Relaxed structures from a DFT study of the etch step *RuOF2 + *F → RuOF3(g) (the Ru is an adatom, and takes F from the terrace) on Ru(0001) with 4.0 F per nm² on its terrace

They can include metastable forms and reference structures, such as a clean host or a free molecule. Learned potentials proposed many of the starting structures, and made any amorphous part.

A slab (F6ORu65), relaxed in r2SCAN+rVV10 with the first 32 atoms held:
72
Lattice="10.788 0 0 -5.394 9.3427 0 0 0 22.5" pbc="T T F"
Ru 0 1.557 6
Ru 2.697 1.557 6
Ru 5.394 1.557 6
Ru 8.091 1.557 6
Ru -1.348 3.893 6
Ru 1.349 3.893 6
Ru 4.046 3.893 6
Ru 6.743 3.893 6
Ru -2.697 6.229 6
Ru 0 6.229 6
Ru 2.697 6.229 6
Ru 5.394 6.229 6
Ru -4.045 8.564 6
Ru -1.348 8.564 6
Ru 1.349 8.564 6
Ru 4.046 8.564 6
Ru 1.349 0.779 8.126
Ru 4.045 0.779 8.126
Ru 6.743 0.779 8.126
Ru 9.44 0.779 8.126
Ru 0 3.114 8.126
Ru 2.697 3.114 8.126
Ru 5.394 3.114 8.126
Ru 8.091 3.114 8.126
Ru -1.348 5.45 8.126
Ru 1.349 5.45 8.126
Ru 4.046 5.45 8.126
Ru 6.743 5.45 8.126
Ru -2.697 7.786 8.126
Ru 0 7.786 8.126
Ru 2.697 7.786 8.126
Ru 5.394 7.786 8.126
Ru -0.004 1.553 10.245
Ru -1.36 3.896 10.236
Ru 1.36 3.896 10.233
Ru -2.69 6.231 10.233
Ru 5.388 6.233 10.238
Ru -4.027 8.578 10.239
Ru 2.704 1.553 10.282
Ru 5.39 1.565 10.257
Ru 8.075 1.555 10.293
Ru 4.044 3.885 10.257
Ru 6.73 3.888 10.266
Ru -0.013 6.25 10.274
Ru 2.676 6.233 10.265
Ru -1.351 8.571 10.26
Ru 1.351 8.555 10.271
Ru 4.02 8.562 10.276
Ru 0 3.12 12.247
Ru 1.291 0.785 12.298
Ru 4.062 0.805 12.308
Ru 6.697 0.767 12.312
Ru 9.49 0.779 12.303
Ru 5.386 3.131 12.307
Ru 8.1 3.165 12.311
Ru -1.37 5.4 12.298
Ru 1.265 5.412 12.341
Ru 6.718 5.481 12.281
Ru -2.732 7.757 12.287
Ru -0.019 7.82 12.312
Ru 5.437 7.799 12.253
Ru 2.731 3.149 12.371
Ru 4.13 5.403 12.35
Ru 2.701 7.855 12.401
O 1.896 4.252 13.876
F -3.918 7.015 13.925
F 0.008 9.325 13.947
F 0.017 0.768 13.996
F -1.889 4.222 13.999
Ru 2.805 5.986 14.166
F 3.271 7.962 14.409
F 3.075 5.707 15.985

A slab (F6ORu65), relaxed in r2SCAN+rVV10 with the first 32 atoms held:
72
Lattice="10.788 0 0 -5.394 9.3427 0 0 0 22.5" pbc="T T F"
Ru 0 1.557 6
Ru 2.697 1.557 6
Ru 5.394 1.557 6
Ru 8.091 1.557 6
Ru -1.348 3.893 6
Ru 1.349 3.893 6
Ru 4.046 3.893 6
Ru 6.743 3.893 6
Ru -2.697 6.229 6
Ru 0 6.229 6
Ru 2.697 6.229 6
Ru 5.394 6.229 6
Ru -4.045 8.564 6
Ru -1.348 8.564 6
Ru 1.349 8.564 6
Ru 4.046 8.564 6
Ru 1.349 0.779 8.126
Ru 4.045 0.779 8.126
Ru 6.743 0.779 8.126
Ru 9.44 0.779 8.126
Ru 0 3.114 8.126
Ru 2.697 3.114 8.126
Ru 5.394 3.114 8.126
Ru 8.091 3.114 8.126
Ru -1.348 5.45 8.126
Ru 1.349 5.45 8.126
Ru 4.046 5.45 8.126
Ru 6.743 5.45 8.126
Ru -2.697 7.786 8.126
Ru 0 7.786 8.126
Ru 2.697 7.786 8.126
Ru 5.394 7.786 8.126
Ru 5.405 1.563 10.244
Ru -2.707 6.235 10.244
Ru -4.034 8.567 10.246
Ru -0.002 1.569 10.253
Ru 2.698 1.559 10.263
Ru 8.081 1.563 10.297
Ru -1.345 3.889 10.25
Ru 1.348 3.9 10.254
Ru 4.045 3.898 10.25
Ru 6.735 3.904 10.253
Ru -0.014 6.246 10.271
Ru 2.678 6.231 10.272
Ru 5.392 6.239 10.279
Ru -1.36 8.566 10.263
Ru 1.351 8.562 10.262
Ru 4.031 8.561 10.251
Ru 6.711 0.729 12.315
Ru 1.299 0.756 12.287
Ru 4.027 0.822 12.275
Ru 9.473 0.772 12.286
Ru -0.004 3.119 12.287
Ru 5.367 3.107 12.309
Ru 8.082 3.155 12.292
Ru -1.386 5.44 12.297
Ru 1.242 5.425 12.344
Ru 6.754 5.439 12.31
Ru -2.693 7.791 12.284
Ru -0.008 7.836 12.317
Ru 5.438 7.84 12.286
Ru 2.703 3.15 12.373
Ru 4.145 5.418 12.364
Ru 2.707 7.842 12.375
F 0.082 0.083 13.934
F 4.235 2.299 13.943
O 1.853 4.273 13.872
F -2.687 4.701 13.941
F 0.455 9.082 14
Ru 2.786 5.999 14.161
F 3.215 7.974 14.398
F 3.022 5.739 15.988

A slab (F6ORu65), relaxed in r2SCAN+rVV10 with the first 32 atoms held:
72
Lattice="10.788 0 0 -5.394 9.3427 0 0 0 22.5" pbc="T T F"
Ru 0 1.557 6
Ru 2.697 1.557 6
Ru 5.394 1.557 6
Ru 8.091 1.557 6
Ru -1.348 3.893 6
Ru 1.349 3.893 6
Ru 4.046 3.893 6
Ru 6.743 3.893 6
Ru -2.697 6.229 6
Ru 0 6.229 6
Ru 2.697 6.229 6
Ru 5.394 6.229 6
Ru -4.045 8.564 6
Ru -1.348 8.564 6
Ru 1.349 8.564 6
Ru 4.046 8.564 6
Ru 1.349 0.779 8.126
Ru 4.045 0.779 8.126
Ru 6.743 0.779 8.126
Ru 9.44 0.779 8.126
Ru 0 3.114 8.126
Ru 2.697 3.114 8.126
Ru 5.394 3.114 8.126
Ru 8.091 3.114 8.126
Ru -1.348 5.45 8.126
Ru 1.349 5.45 8.126
Ru 4.046 5.45 8.126
Ru 6.743 5.45 8.126
Ru -2.697 7.786 8.126
Ru 0 7.786 8.126
Ru 2.697 7.786 8.126
Ru 5.394 7.786 8.126
Ru 5.382 1.563 10.246
Ru 1.357 3.891 10.242
Ru -2.699 6.222 10.219
Ru -4.032 8.577 10.242
Ru -1.359 8.579 10.247
Ru 0.001 1.568 10.253
Ru 2.705 1.565 10.274
Ru 8.093 1.559 10.264
Ru -1.338 3.894 10.278
Ru 4.035 3.894 10.273
Ru 6.731 3.909 10.251
Ru -0.004 6.234 10.265
Ru 2.685 6.237 10.273
Ru 5.392 6.229 10.271
Ru 1.354 8.552 10.283
Ru 4.022 8.556 10.255
Ru 1.318 0.777 12.283
Ru 4.058 0.767 12.305
Ru 6.752 0.8 12.275
Ru 9.49 0.769 12.288
Ru 0.006 3.117 12.292
Ru 5.435 3.12 12.312
Ru 8.068 3.103 12.29
Ru -1.37 5.463 12.305
Ru 6.759 5.476 12.307
Ru -2.694 7.741 12.269
Ru -0.031 7.838 12.3
Ru 5.42 7.845 12.271
Ru 2.707 3.148 12.364
Ru 1.25 5.409 12.357
Ru 4.164 5.403 12.374
Ru 2.7 7.852 12.392
F 0.048 0.067 13.922
F 6.725 2.431 13.931
O 1.909 4.241 13.884
F -2.682 6.248 13.928
F -0.408 9.124 13.981
Ru 2.8 5.991 14.162
F 3.162 7.981 14.421
F 3.034 5.721 15.99

A slab (F3Ru64), relaxed in r2SCAN+rVV10 with the first 32 atoms held:
67
Lattice="10.788 0 0 -5.394 9.3427 0 0 0 22.5" pbc="T T F"
Ru 0 1.557 6
Ru 2.697 1.557 6
Ru 5.394 1.557 6
Ru 8.091 1.557 6
Ru -1.348 3.893 6
Ru 1.349 3.893 6
Ru 4.046 3.893 6
Ru 6.743 3.893 6
Ru -2.697 6.229 6
Ru 0 6.229 6
Ru 2.697 6.229 6
Ru 5.394 6.229 6
Ru -4.045 8.564 6
Ru -1.348 8.564 6
Ru 1.349 8.564 6
Ru 4.046 8.564 6
Ru 1.349 0.779 8.126
Ru 4.045 0.779 8.126
Ru 6.743 0.779 8.126
Ru 9.44 0.779 8.126
Ru 0 3.114 8.126
Ru 2.697 3.114 8.126
Ru 5.394 3.114 8.126
Ru 8.091 3.114 8.126
Ru -1.348 5.45 8.126
Ru 1.349 5.45 8.126
Ru 4.046 5.45 8.126
Ru 6.743 5.45 8.126
Ru -2.697 7.786 8.126
Ru 0 7.786 8.126
Ru 2.697 7.786 8.126
Ru 5.394 7.786 8.126
Ru 5.381 1.564 10.236
Ru 6.734 3.901 10.248
Ru -2.694 6.226 10.222
Ru -1.359 8.568 10.248
Ru 0 1.556 10.259
Ru 2.695 1.565 10.264
Ru 8.101 1.557 10.261
Ru -1.338 3.894 10.277
Ru 1.351 3.892 10.263
Ru 4.038 3.892 10.266
Ru 0.005 6.22 10.277
Ru 2.699 6.229 10.26
Ru 5.387 6.22 10.256
Ru -4.042 8.574 10.255
Ru 1.352 8.556 10.263
Ru 4.042 8.566 10.258
Ru 4.055 0.749 12.308
Ru 1.339 0.789 12.303
Ru 6.752 0.781 12.278
Ru 9.481 0.763 12.3
Ru 0.022 3.106 12.305
Ru 2.683 3.123 12.309
Ru 5.421 3.118 12.307
Ru 8.068 3.093 12.3
Ru 1.367 5.437 12.305
Ru -1.359 5.457 12.315
Ru 4.032 5.455 12.305
Ru 6.757 5.479 12.298
Ru -2.716 7.757 12.294
Ru 0.004 7.821 12.304
Ru 2.73 7.761 12.301
Ru 5.361 7.804 12.292
F 6.733 2.532 13.949
F -2.685 6.221 13.936
F -0.278 9.195 13.967

A slab (F6ORu65), relaxed in r2SCAN+rVV10 with the first 32 atoms held:
72
Lattice="10.788 0 0 -5.394 9.3427 0 0 0 22.5" pbc="T T F"
Ru 0 1.557 6
Ru 2.697 1.557 6
Ru 5.394 1.557 6
Ru 8.091 1.557 6
Ru -1.348 3.893 6
Ru 1.349 3.893 6
Ru 4.046 3.893 6
Ru 6.743 3.893 6
Ru -2.697 6.229 6
Ru 0 6.229 6
Ru 2.697 6.229 6
Ru 5.394 6.229 6
Ru -4.045 8.564 6
Ru -1.348 8.564 6
Ru 1.349 8.564 6
Ru 4.046 8.564 6
Ru 1.349 0.779 8.126
Ru 4.045 0.779 8.126
Ru 6.743 0.779 8.126
Ru 9.44 0.779 8.126
Ru 0 3.114 8.126
Ru 2.697 3.114 8.126
Ru 5.394 3.114 8.126
Ru 8.091 3.114 8.126
Ru -1.348 5.45 8.126
Ru 1.349 5.45 8.126
Ru 4.046 5.45 8.126
Ru 6.743 5.45 8.126
Ru -2.697 7.786 8.126
Ru 0 7.786 8.126
Ru 2.697 7.786 8.126
Ru 5.394 7.786 8.126
Ru 2.705 1.535 10.228
Ru 1.322 3.911 10.216
Ru 4.053 3.888 10.249
Ru -2.685 6.241 10.241
Ru -4.051 8.568 10.244
Ru -0.014 1.56 10.255
Ru 5.386 1.567 10.281
Ru 8.08 1.558 10.261
Ru -1.345 3.89 10.251
Ru 6.733 3.882 10.271
Ru 0.005 6.242 10.266
Ru 2.691 6.22 10.275
Ru 5.383 6.228 10.256
Ru -1.341 8.569 10.31
Ru 1.346 8.571 10.263
Ru 4.045 8.566 10.278
Ru 2.615 3.075 12.235
Ru 1.325 0.788 12.272
Ru 4.011 0.826 12.347
Ru 6.759 0.8 12.294
Ru 9.429 0.777 12.292
Ru 0.022 3.101 12.279
Ru 8.117 3.142 12.308
Ru -1.385 5.402 12.295
Ru 6.766 5.503 12.258
Ru -2.739 7.79 12.296
Ru 0.045 7.77 12.306
Ru 2.672 7.814 12.307
Ru 5.424 7.798 12.294
Ru 5.48 3.079 12.404
Ru 1.353 5.457 12.418
Ru 4.057 5.505 12.354
O 1.853 3.931 13.852
F -4.031 7.043 13.934
F -2.185 4.425 13.991
F 1.368 7.044 13.96
Ru 3.808 3.606 14.277
F 3.738 1.565 14.383
F 4.012 5.592 14.429
F 5.785 3.269 14.488

A slab (F6ORu65), relaxed in r2SCAN+rVV10 with the first 32 atoms held:
72
Lattice="10.788 0 0 -5.394 9.3427 0 0 0 22.5" pbc="T T F"
Ru 0 1.557 6
Ru 2.697 1.557 6
Ru 5.394 1.557 6
Ru 8.091 1.557 6
Ru -1.348 3.893 6
Ru 1.349 3.893 6
Ru 4.046 3.893 6
Ru 6.743 3.893 6
Ru -2.697 6.229 6
Ru 0 6.229 6
Ru 2.697 6.229 6
Ru 5.394 6.229 6
Ru -4.045 8.564 6
Ru -1.348 8.564 6
Ru 1.349 8.564 6
Ru 4.046 8.564 6
Ru 1.349 0.779 8.126
Ru 4.045 0.779 8.126
Ru 6.743 0.779 8.126
Ru 9.44 0.779 8.126
Ru 0 3.114 8.126
Ru 2.697 3.114 8.126
Ru 5.394 3.114 8.126
Ru 8.091 3.114 8.126
Ru -1.348 5.45 8.126
Ru 1.349 5.45 8.126
Ru 4.046 5.45 8.126
Ru 6.743 5.45 8.126
Ru -2.697 7.786 8.126
Ru 0 7.786 8.126
Ru 2.697 7.786 8.126
Ru 5.394 7.786 8.126
Ru 5.385 1.539 10.236
Ru -0.001 1.562 10.238
Ru 6.757 3.905 10.221
Ru -2.712 6.234 10.243
Ru -0.017 6.233 10.244
Ru 2.696 6.226 10.247
Ru -4.04 8.561 10.249
Ru 1.346 8.566 10.245
Ru 2.7 1.566 10.296
Ru 8.09 1.562 10.267
Ru -1.359 3.889 10.267
Ru 1.351 3.887 10.275
Ru 4.03 3.885 10.256
Ru 5.391 6.205 10.306
Ru -1.365 8.573 10.302
Ru 4.029 8.562 10.256
Ru 1.297 0.774 12.289
Ru 4.077 0.834 12.344
Ru 6.748 0.791 12.276
Ru 9.456 0.779 12.298
Ru -0.016 3.134 12.283
Ru 5.49 3.083 12.257
Ru 8.092 3.124 12.298
Ru -1.343 5.412 12.278
Ru 1.282 5.496 12.287
Ru -2.741 7.72 12.302
Ru 0.011 7.784 12.288
Ru 2.633 7.774 12.29
Ru 5.361 7.827 12.269
Ru 2.592 3.081 12.39
Ru 4.012 5.501 12.361
Ru 6.754 5.454 12.482
F 0.016 0.06 13.932
O 6.168 3.944 13.898
F 1.363 7 13.937
F -3.462 6.791 14.048
Ru 4.227 3.617 14.279
F 4.314 1.574 14.374
F 4.014 5.601 14.44
F 2.243 3.243 14.478

A slab (F6ORu65), relaxed in r2SCAN+rVV10 with the first 32 atoms held:
72
Lattice="10.788 0 0 -5.394 9.3427 0 0 0 22.5" pbc="T T F"
Ru 0 1.557 6
Ru 2.697 1.557 6
Ru 5.394 1.557 6
Ru 8.091 1.557 6
Ru -1.348 3.893 6
Ru 1.349 3.893 6
Ru 4.046 3.893 6
Ru 6.743 3.893 6
Ru -2.697 6.229 6
Ru 0 6.229 6
Ru 2.697 6.229 6
Ru 5.394 6.229 6
Ru -4.045 8.564 6
Ru -1.348 8.564 6
Ru 1.349 8.564 6
Ru 4.046 8.564 6
Ru 1.349 0.779 8.126
Ru 4.045 0.779 8.126
Ru 6.743 0.779 8.126
Ru 9.44 0.779 8.126
Ru 0 3.114 8.126
Ru 2.697 3.114 8.126
Ru 5.394 3.114 8.126
Ru 8.091 3.114 8.126
Ru -1.348 5.45 8.126
Ru 1.349 5.45 8.126
Ru 4.046 5.45 8.126
Ru 6.743 5.45 8.126
Ru -2.697 7.786 8.126
Ru 0 7.786 8.126
Ru 2.697 7.786 8.126
Ru 5.394 7.786 8.126
Ru 2.695 1.524 10.206
Ru -1.351 3.89 10.244
Ru 1.326 3.916 10.233
Ru -2.684 6.237 10.24
Ru -4.054 8.577 10.25
Ru -0.005 1.553 10.269
Ru 5.378 1.561 10.301
Ru 8.085 1.567 10.251
Ru 4.042 3.913 10.252
Ru 6.733 3.887 10.266
Ru 0.001 6.242 10.288
Ru 2.693 6.22 10.302
Ru 5.373 6.23 10.275
Ru -1.334 8.563 10.268
Ru 1.333 8.563 10.262
Ru 4.041 8.561 10.251
Ru 2.625 3.065 12.237
Ru 1.365 0.811 12.287
Ru 6.761 0.762 12.3
Ru 9.407 0.773 12.299
Ru -0.001 3.104 12.274
Ru 8.11 3.159 12.294
Ru -1.361 5.428 12.299
Ru 1.349 5.409 12.346
Ru 6.786 5.465 12.26
Ru -2.737 7.788 12.299
Ru -0.031 7.819 12.307
Ru 2.689 7.823 12.298
Ru 5.444 7.792 12.294
Ru 4.035 0.788 12.373
Ru 5.437 3.091 12.363
Ru 4.045 5.539 12.401
O 3.016 1.943 13.849
F -2.572 4.601 13.94
F 2.716 9.339 13.94
F -4.027 7.4 13.968
Ru 3.669 3.827 14.282
F 1.856 4.778 14.371
F 5.5 3.039 14.45
F 4.34 5.72 14.48
